Relaxed structures from a DFT study of interstitial W at the Frank partial of interstitial type in Si (Fd-3m)

They can include metastable forms and reference structures, such as a clean host or a free molecule. Learned potentials proposed many of the starting structures, and made any amorphous part.

The defect in the dipole's cell (Si624W, charge -1, net moment 1 μB), relaxed in r2SCAN:
625
Lattice="20.0514 -20.3168 -0.0005 20.2121 20.3168 -0.0013 0 0 15.3992" pbc="T T T"
Si 25.36 -12.414 0.016
Si 18.648 -9.769 0.016
Si 14.145 -9.119 0.002
Si 20.892 -9.036 0.035
Si 14.149 -6.739 0.04
Si 25.606 6.782 0.038
Si 18.812 9.016 0.037
Si 25.605 9.18 -0.001
Si 21.062 9.764 0.016
Si 14.332 12.402 0.025
Si 25.373 -10.075 0.051
Si 27.659 -9.554 0.093
Si 27.65 -7.18 0.104
Si 20.906 -6.693 0.072
Si 29.927 -6.646 0.087
Si 23.176 -6.03 0.09
Si 16.382 -5.885 0.063
Si 29.954 -4.283 0.091
Si 23.207 -3.671 0.126
Si 16.391 -3.509 0.113
Si 25.476 -2.989 0.147
Si 11.803 -2.801 0.118
Si 18.667 -2.74 0.121
Si 21.065 2.736 0.121
Si 23.353 3.508 0.116
Si 16.469 3.6 0.134
Si 23.37 5.895 0.066
Si 16.513 5.976 0.095
Si 9.787 6.547 0.127
Si 18.795 6.663 0.074
Si 12.054 7.125 0.113
Si 12.049 9.503 0.093
Si 14.329 10.054 0.057
Si 25.317 -0.61 0.234
Si 18.714 -0.369 0.183
Si 20.987 0.363 0.179
Si 14.18 2.89 0.163
Si 28.156 2.952 0.185
Si 9.764 4.154 0.173
Si 14.18 0.472 0.275
Si 11.917 -0.292 0.424
Si 27.509 -0.024 0.487
Si 31.163 1.486 1.393
Si 8.285 -1.335 1.471
Si 5.997 -1.135 1.599
Si 33.565 -1.094 1.743
Si 5.94 1.125 1.657
Si 33.464 1.172 1.749
Si 3.827 1.949 1.745
Si 37.782 1.981 1.748
Si 22.059 18.346 1.738
Si 19.717 -19.15 1.762
Si 17.558 -15.993 1.845
Si 6.382 -4.758 1.841
Si 8.502 -3.626 1.841
Si 35.712 -1.913 1.781
Si 31.247 3.813 1.775
Si 33.368 4.872 1.833
Si 22.12 16.005 1.837
Si 19.909 19.156 1.763
Si 24.118 -16.07 1.872
Si 19.754 -15.21 1.86
Si 26.447 -13.266 1.942
Si 13.122 -13.128 1.868
Si 19.755 -12.88 1.899
Si 15.298 -12.191 1.89
Si 21.989 -12.162 1.919
Si 15.294 -9.839 1.926
Si 10.827 -9.526 1.89
Si 17.518 -9.007 1.945
Si 10.866 -7.16 1.886
Si 33.307 -4.718 1.911
Si 35.596 -4.229 1.877
Si 6.364 4.728 1.899
Si 28.889 7.283 1.88
Si 22.215 9.023 1.942
Si 28.906 9.645 1.886
Si 24.442 9.884 1.92
Si 17.705 12.153 1.92
Si 24.44 12.244 1.885
Si 19.94 12.881 1.898
Si 26.618 13.234 1.864
Si 19.925 15.215 1.858
Si 28.746 -10.463 2.024
Si 22.007 -9.831 1.958
Si 24.283 -9.217 1.98
Si 31.003 -7.532 2.025
Si 24.297 -6.862 2.011
Si 17.527 -6.648 1.986
Si 26.577 -6.255 2.032
Si 12.989 -6.005 1.97
Si 19.785 -5.891 2.002
Si 12.974 -3.577 2.033
Si 19.814 -3.528 2.042
Si 15.236 -2.729 2.046
Si 24.518 2.705 2.035
Si 19.91 3.521 2.041
Si 26.764 3.606 2.02
Si 19.942 5.886 2.001
Si 26.796 6.056 1.951
Si 13.122 6.195 2.042
Si 22.209 6.658 1.98
Si 15.402 6.821 2.017
Si 8.701 7.478 2.037
Si 15.419 9.186 1.983
Si 17.694 9.816 1.958
Si 10.965 10.413 2.022
Si 13.243 13.265 1.951
Si 26.633 -3.857 2.058
Si 28.976 -3.404 2.071
Si 22.098 -2.818 2.056
Si 22.107 -0.436 2.118
Si 17.577 0.421 2.117
Si 17.616 2.796 2.062
Si 10.8 3.15 2.133
Si 13.082 3.791 2.079
Si 28.522 -1.131 2.232
Si 15.311 -0.337 2.173
Si 24.364 0.301 2.169
W 28.784 1.415 2.237
Si 10.874 0.715 2.425
Si 8.817 -0.067 3.333
Si 5.015 -1.923 3.545
Si 30.688 0.384 3.517
Si 32.276 -1.492 3.639
Si 7.142 1.594 3.576
Si 34.608 1.971 3.608
Si 20.736 -18.348 3.69
Si 2.856 -1.162 3.652
Si 36.791 -1.135 3.674
Si 2.823 1.151 3.669
Si 36.764 1.181 3.656
Si 30.075 4.391 3.743
Si 18.882 18.357 3.686
Si 20.829 -16.007 3.781
Si 23.047 -15.274 3.8
Si 16.477 -15.216 3.778
Si 23.081 -12.963 3.842
Si 16.443 -12.893 3.814
Si 18.654 -12.1 3.83
Si 11.994 -10.148 3.817
Si 7.58 -7.681 3.797
Si 9.714 -6.518 3.802
Si 5.175 -4.211 3.756
Si 9.729 -4.133 3.789
Si 32.221 -3.834 3.833
Si 7.449 3.875 3.82
Si 34.517 4.269 3.762
Si 30.086 6.726 3.799
Si 32.194 7.832 3.8
Si 25.608 9.174 3.843
Si 27.754 10.275 3.814
Si 21.055 12.107 3.825
Si 23.268 12.918 3.806
Si 16.611 12.962 3.84
Si 23.221 15.24 3.767
Si 16.627 15.28 3.799
Si 18.844 16.012 3.778
Si 25.361 -12.413 3.869
Si 25.375 -10.074 3.904
Si 18.654 -9.761 3.868
Si 27.66 -9.551 3.947
Si 14.147 -9.115 3.855
Si 20.899 -9.027 3.887
Si 14.151 -6.736 3.892
Si 20.918 -6.681 3.923
Si 23.192 -6.012 3.939
Si 16.383 -5.883 3.915
Si 28.082 3.084 3.927
Si 23.356 3.508 3.945
Si 23.371 5.894 3.901
Si 16.513 5.976 3.945
Si 18.795 6.663 3.922
Si 25.61 6.772 3.872
Si 18.812 9.016 3.885
Si 12.049 9.503 3.946
Si 21.062 9.764 3.863
Si 14.329 10.052 3.906
Si 14.333 12.398 3.871
Si 27.651 -7.176 3.958
Si 29.926 -6.635 3.981
Si 29.945 -4.268 4.037
Si 23.235 -3.647 3.972
Si 16.392 -3.508 3.965
Si 25.516 -2.958 3.991
Si 11.802 -2.801 3.969
Si 18.668 -2.739 3.972
Si 18.712 -0.368 4.037
Si 20.985 0.364 4.034
Si 21.067 2.736 3.967
Si 14.18 2.89 4.013
Si 16.469 3.6 3.984
Si 9.764 4.154 4.024
Si 9.787 6.547 3.978
Si 12.054 7.125 3.964
Si 25.517 -0.568 4.085
Si 27.816 -0.051 4.128
Si 14.179 0.472 4.126
Si 11.915 -0.292 4.275
Si 8.283 -1.333 5.322
Si 5.994 -1.134 5.448
Si 31.498 1.5 5.426
Si 33.642 -1.091 5.504
Si 5.938 1.126 5.506
Si 19.717 -19.148 5.61
Si 35.763 -1.932 5.586
Si 33.743 1.174 5.557
Si 3.825 1.949 5.595
Si 37.782 1.984 5.596
Si 22.057 18.347 5.585
Si 19.905 19.156 5.606
Si 24.118 -16.07 5.722
Si 17.565 -15.989 5.697
Si 19.76 -15.206 5.712
Si 13.112 -13.15 5.728
Si 15.292 -12.2 5.746
Si 10.82 -9.54 5.742
Si 10.861 -7.168 5.739
Si 6.381 -4.757 5.691
Si 33.318 -4.718 5.749
Si 35.613 -4.24 5.724
Si 8.5 -3.625 5.691
Si 31.211 3.775 5.688
Si 6.364 4.728 5.749
Si 33.335 4.847 5.698
Si 28.865 7.253 5.73
Si 28.899 9.625 5.74
Si 24.439 12.242 5.733
Si 19.941 12.88 5.746
Si 26.616 13.236 5.715
Si 19.926 15.213 5.705
Si 22.12 16.005 5.686
Si 26.448 -13.266 5.793
Si 19.762 -12.875 5.751
Si 21.996 -12.154 5.77
Si 15.29 -9.847 5.778
Si 22.016 -9.82 5.809
Si 24.292 -9.201 5.831
Si 17.517 -9.007 5.798
Si 17.529 -6.648 5.836
Si 12.985 -6.013 5.821
Si 19.944 5.886 5.848
Si 26.765 6.04 5.802
Si 22.212 6.655 5.823
Si 22.215 9.021 5.789
Si 15.42 9.186 5.832
Si 17.695 9.816 5.807
Si 24.443 9.881 5.766
Si 17.705 12.154 5.767
Si 13.247 13.264 5.792
Si 28.749 -10.462 5.876
Si 31.008 -7.539 5.891
Si 24.311 -6.84 5.862
Si 26.593 -6.231 5.886
Si 19.79 -5.885 5.852
Si 26.623 -3.826 5.915
Si 12.971 -3.582 5.885
Si 19.823 -3.521 5.89
Si 22.113 -2.804 5.899
Si 15.233 -2.731 5.897
Si 24.524 2.719 5.864
Si 17.617 2.796 5.911
Si 19.911 3.521 5.888
Si 26.793 3.591 5.861
Si 13.082 3.791 5.929
Si 13.123 6.195 5.893
Si 15.403 6.821 5.867
Si 8.702 7.478 5.888
Si 10.969 10.408 5.881
Si 28.909 -3.214 5.975
Si 22.147 -0.425 5.952
Si 15.309 -0.339 6.024
Si 24.424 0.319 5.981
Si 17.576 0.42 5.968
Si 10.8 3.149 5.984
Si 28.845 -0.792 6.214
Si 10.87 0.715 6.276
Si 8.811 -0.065 7.184
Si 30.848 0.11 7.176
Si 5.011 -1.92 7.395
Si 7.133 1.593 7.429
Si 20.734 -18.347 7.542
Si 32.51 -1.562 7.463
Si 2.852 -1.161 7.501
Si 36.79 -1.14 7.515
Si 2.82 1.151 7.519
Si 36.824 1.175 7.538
Si 34.689 1.968 7.49
Si 18.882 18.354 7.532
Si 20.833 -16.006 7.631
Si 16.48 -15.211 7.627
Si 5.172 -4.207 7.605
Si 9.725 -4.133 7.639
Si 29.976 4.217 7.636
Si 34.523 4.262 7.614
Si 27.788 12.635 7.645
Si 23.221 15.239 7.615
Si 18.851 16.01 7.628
Si 23.051 -15.273 7.65
Si 23.085 -12.96 7.692
Si 16.449 -12.89 7.666
Si 25.365 -12.407 7.718
Si 18.66 -12.093 7.681
Si 11.964 -10.202 7.669
Si 18.662 -9.754 7.719
Si 14.127 -9.146 7.705
Si 20.909 -9.013 7.737
Si 14.141 -6.757 7.742
Si 9.71 -6.519 7.653
Si 32.239 -3.861 7.673
Si 7.449 3.873 7.671
Si 29.998 6.603 7.656
Si 25.599 6.78 7.726
Si 32.137 7.754 7.651
Si 18.814 9.015 7.734
Si 25.602 9.178 7.695
Si 21.064 9.761 7.712
Si 27.751 10.272 7.665
Si 21.056 12.105 7.674
Si 14.335 12.4 7.717
Si 23.268 12.915 7.655
Si 16.614 12.958 7.691
Si 16.635 15.275 7.651
Si 25.38 -10.066 7.754
Si 27.666 -9.541 7.796
Si 27.66 -7.161 7.809
Si 20.932 -6.663 7.773
Si 29.927 -6.591 7.824
Si 23.211 -5.982 7.79
Si 16.377 -5.893 7.764
Si 23.253 -3.605 7.825
Si 16.39 -3.514 7.813
Si 25.54 -2.904 7.848
Si 11.8 -2.803 7.819
Si 18.67 -2.74 7.819
Si 21.074 2.741 7.812
Si 27.936 2.814 7.809
Si 23.365 3.513 7.792
Si 16.472 3.6 7.834
Si 23.364 5.898 7.753
Si 16.516 5.975 7.794
Si 9.787 6.546 7.828
Si 18.799 6.662 7.771
Si 12.055 7.122 7.817
Si 12.052 9.499 7.8
Si 14.33 10.053 7.755
Si 29.936 -4.2 7.868
Si 25.54 -0.48 7.947
Si 18.724 -0.368 7.88
Si 21.006 0.367 7.87
Si 14.181 2.888 7.862
Si 9.763 4.152 7.874
Si 14.174 0.471 7.974
Si 11.912 -0.294 8.124
Si 27.812 0.273 8.067
Si 8.276 -1.332 9.171
Si 31.363 1.368 9.181
Si 5.987 -1.134 9.301
Si 33.711 -1.098 9.395
Si 5.928 1.126 9.361
Si 33.651 1.166 9.357
Si 22.055 18.345 9.435
Si 19.74 -19.151 9.477
Si 17.57 -15.99 9.544
Si 6.376 -4.753 9.54
Si 8.496 -3.623 9.54
Si 35.817 -1.939 9.458
Si 3.813 1.948 9.452
Si 37.813 1.983 9.473
Si 31.2 3.673 9.528
Si 33.316 4.808 9.544
Si 22.124 16.004 9.536
Si 19.903 19.154 9.457
Si 24.119 -16.072 9.572
Si 19.763 -15.204 9.56
Si 26.449 -13.266 9.642
Si 13.091 -13.183 9.571
Si 19.767 -12.873 9.6
Si 15.276 -12.217 9.591
Si 22 -12.151 9.619
Si 15.283 -9.86 9.626
Si 10.816 -9.549 9.592
Si 17.512 -9.013 9.645
Si 10.859 -7.174 9.587
Si 33.321 -4.727 9.6
Si 35.615 -4.243 9.574
Si 6.364 4.728 9.598
Si 28.85 7.241 9.589
Si 22.214 9.02 9.642
Si 28.894 9.618 9.59
Si 24.441 9.881 9.621
Si 17.708 12.151 9.617
Si 24.436 12.242 9.586
Si 19.942 12.878 9.596
Si 26.611 13.241 9.562
Si 13.252 13.259 9.643
Si 19.931 15.212 9.556
Si 28.749 -10.461 9.724
Si 22.02 -9.816 9.658
Si 24.295 -9.195 9.679
Si 31.007 -7.52 9.732
Si 24.314 -6.832 9.712
Si 17.527 -6.653 9.684
Si 26.595 -6.218 9.735
Si 12.982 -6.018 9.669
Si 19.789 -5.885 9.701
Si 12.97 -3.585 9.732
Si 19.82 -3.521 9.74
Si 15.232 -2.733 9.744
Si 24.5 2.734 9.739
Si 19.922 3.521 9.74
Si 26.76 3.595 9.732
Si 19.945 5.886 9.7
Si 26.746 6.041 9.663
Si 13.126 6.189 9.741
Si 22.213 6.654 9.68
Si 15.405 6.82 9.716
Si 8.703 7.479 9.736
Si 15.422 9.185 9.68
Si 17.698 9.814 9.657
Si 10.966 10.42 9.724
Si 26.627 -3.81 9.767
Si 28.905 -3.171 9.819
Si 22.109 -2.797 9.753
Si 22.138 -0.42 9.805
Si 24.41 0.335 9.849
Si 17.574 0.42 9.808
Si 17.623 2.796 9.76
Si 10.8 3.148 9.832
Si 13.083 3.787 9.778
Si 15.308 -0.34 9.868
Si 28.807 -0.727 10.106
Si 10.873 0.714 10.124
Si 8.815 -0.066 11.031
Si 30.833 0.099 11.045
Si 5.003 -1.921 11.249
Si 32.503 -1.569 11.312
Si 7.139 1.593 11.275
Si 34.617 1.951 11.314
Si 20.726 -18.35 11.417
Si 2.841 -1.163 11.358
Si 36.811 -1.139 11.387
Si 2.814 1.15 11.385
Si 36.772 1.176 11.375
Si 18.897 18.355 11.396
Si 20.833 -16.008 11.48
Si 23.05 -15.274 11.499
Si 16.478 -15.22 11.471
Si 23.084 -12.961 11.541
Si 16.444 -12.897 11.508
Si 18.656 -12.098 11.526
Si 11.964 -10.207 11.517
Si 7.573 -7.675 11.491
Si 9.71 -6.517 11.499
Si 5.172 -4.208 11.458
Si 9.725 -4.132 11.486
Si 32.237 -3.867 11.522
Si 7.449 3.874 11.52
Si 29.982 4.19 11.475
Si 34.521 4.25 11.457
Si 30.003 6.585 11.499
Si 32.135 7.748 11.496
Si 27.744 10.282 11.508
Si 21.054 12.106 11.527
Si 23.266 12.918 11.507
Si 16.617 12.956 11.541
Si 23.219 15.241 11.469
Si 16.638 15.272 11.499
Si 18.852 16.01 11.477
Si 25.364 -12.408 11.567
Si 25.379 -10.067 11.601
Si 18.658 -9.758 11.565
Si 27.665 -9.542 11.643
Si 14.125 -9.149 11.552
Si 20.906 -9.017 11.584
Si 14.139 -6.759 11.59
Si 20.928 -6.666 11.622
Si 23.206 -5.986 11.639
Si 16.374 -5.895 11.612
Si 23.364 5.898 11.615
Si 16.516 5.976 11.645
Si 18.798 6.663 11.624
Si 25.601 6.771 11.599
Si 18.813 9.016 11.587
Si 25.601 9.173 11.552
Si 12.053 9.495 11.638
Si 21.063 9.762 11.565
Si 14.332 10.048 11.603
Si 14.34 12.394 11.567
Si 27.657 -7.163 11.655
Si 29.922 -6.583 11.664
Si 29.928 -4.186 11.71
Si 23.246 -3.61 11.676
Si 16.386 -3.516 11.661
Si 25.531 -2.906 11.701
Si 11.801 -2.803 11.667
Si 18.664 -2.742 11.668
Si 18.707 -0.369 11.723
Si 20.977 0.367 11.714
Si 21.073 2.741 11.676
Si 27.923 2.814 11.678
Si 14.182 2.889 11.711
Si 23.368 3.514 11.676
Si 16.472 3.6 11.682
Si 9.763 4.152 11.723
Si 9.787 6.545 11.676
Si 12.056 7.119 11.66
Si 25.513 -0.482 11.811
Si 14.18 0.471 11.823
Si 11.916 -0.293 11.972
Si 27.771 0.284 11.971
Si 8.282 -1.333 13.019
Si 31.334 1.385 13.039
Si 5.993 -1.134 13.148
Si 5.943 1.126 13.209
Si 33.62 1.167 13.221
Si 19.683 -19.149 13.335
Si 35.796 -1.936 13.312
Si 33.685 -1.097 13.256
Si 3.832 1.949 13.299
Si 37.736 1.976 13.335
Si 22.047 18.349 13.298
Si 19.892 19.155 13.328
Si 24.118 -16.07 13.422
Si 17.563 -15.996 13.391
Si 19.759 -15.211 13.407
Si 13.103 -13.173 13.413
Si 19.758 -12.88 13.447
Si 15.283 -12.214 13.434
Si 10.818 -9.539 13.437
Si 10.861 -7.167 13.432
Si 6.38 -4.754 13.39
Si 33.329 -4.736 13.442
Si 35.618 -4.244 13.419
Si 8.5 -3.624 13.389
Si 31.207 3.708 13.381
Si 6.364 4.727 13.448
Si 33.327 4.815 13.384
Si 28.854 7.265 13.424
Si 28.893 9.634 13.425
Si 24.438 12.245 13.435
Si 19.94 12.881 13.449
Si 26.614 13.239 13.413
Si 19.924 15.215 13.411
Si 22.118 16.006 13.389
Si 26.448 -13.267 13.491
Si 21.993 -12.158 13.467
Si 15.285 -9.857 13.473
Si 22.013 -9.825 13.506
Si 24.288 -9.206 13.527
Si 17.511 -9.015 13.492
Si 17.523 -6.655 13.532
Si 12.985 -6.013 13.517
Si 19.782 -5.892 13.549
Si 26.769 6.023 13.53
Si 22.211 6.656 13.537
Si 22.214 9.022 13.494
Si 15.42 9.187 13.533
Si 17.696 9.816 13.509
Si 24.441 9.885 13.472
Si 17.705 12.155 13.472
Si 13.253 13.251 13.49
Si 28.748 -10.465 13.571
Si 31.011 -7.546 13.557
Si 24.305 -6.846 13.56
Si 26.586 -6.236 13.582
Si 26.615 -3.833 13.614
Si 12.971 -3.582 13.581
Si 19.812 -3.528 13.588
Si 22.096 -2.811 13.604
Si 15.234 -2.732 13.594
Si 22.092 -0.431 13.641
Si 24.53 2.718 13.616
Si 17.616 2.795 13.611
Si 19.91 3.521 13.593
Si 26.824 3.567 13.65
Si 13.083 3.79 13.627
Si 19.943 5.886 13.553
Si 13.124 6.194 13.591
Si 15.404 6.822 13.567
Si 8.702 7.477 13.585
Si 10.969 10.403 13.561
Si 28.893 -3.181 13.659
Si 15.31 -0.339 13.72
Si 24.339 0.32 13.688
Si 17.577 0.419 13.663
Si 10.801 3.149 13.682
Si 28.722 -0.748 14.013
Si 10.875 0.714 13.974
Si 8.818 -0.069 14.882
Si 30.777 0.077 14.869
Si 5.015 -1.923 15.096
Si 7.145 1.593 15.127
Si 20.735 -18.349 15.243
Si 32.454 -1.578 15.159
Si 2.857 -1.161 15.205
Si 2.823 1.15 15.22
Si 34.51 1.946 15.224
Si 20.828 -16.008 15.331
Si 23.046 -15.275 15.349
Si 16.478 -15.225 15.317
Si 7.58 -7.679 15.342
Si 9.714 -6.517 15.349
Si 5.175 -4.21 15.307
Si 9.728 -4.132 15.336
Si 36.759 -1.138 15.258
Si 36.692 1.177 15.256
Si 34.521 4.252 15.303
Si 30.038 4.415 15.297
Si 30.069 6.738 15.331
Si 32.188 7.825 15.34
Si 23.221 15.241 15.318
Si 18.841 16.015 15.332
Si 18.86 18.361 15.258
Si 23.079 -12.964 15.39
Si 16.437 -12.901 15.358
Si 18.648 -12.107 15.375
Si 11.99 -10.153 15.363
Si 32.244 -3.885 15.36
Si 7.45 3.875 15.37
Si 27.753 10.277 15.359
Si 21.055 12.107 15.376
Si 23.268 12.918 15.357
Si 16.61 12.963 15.395
Si 16.626 15.281 15.357
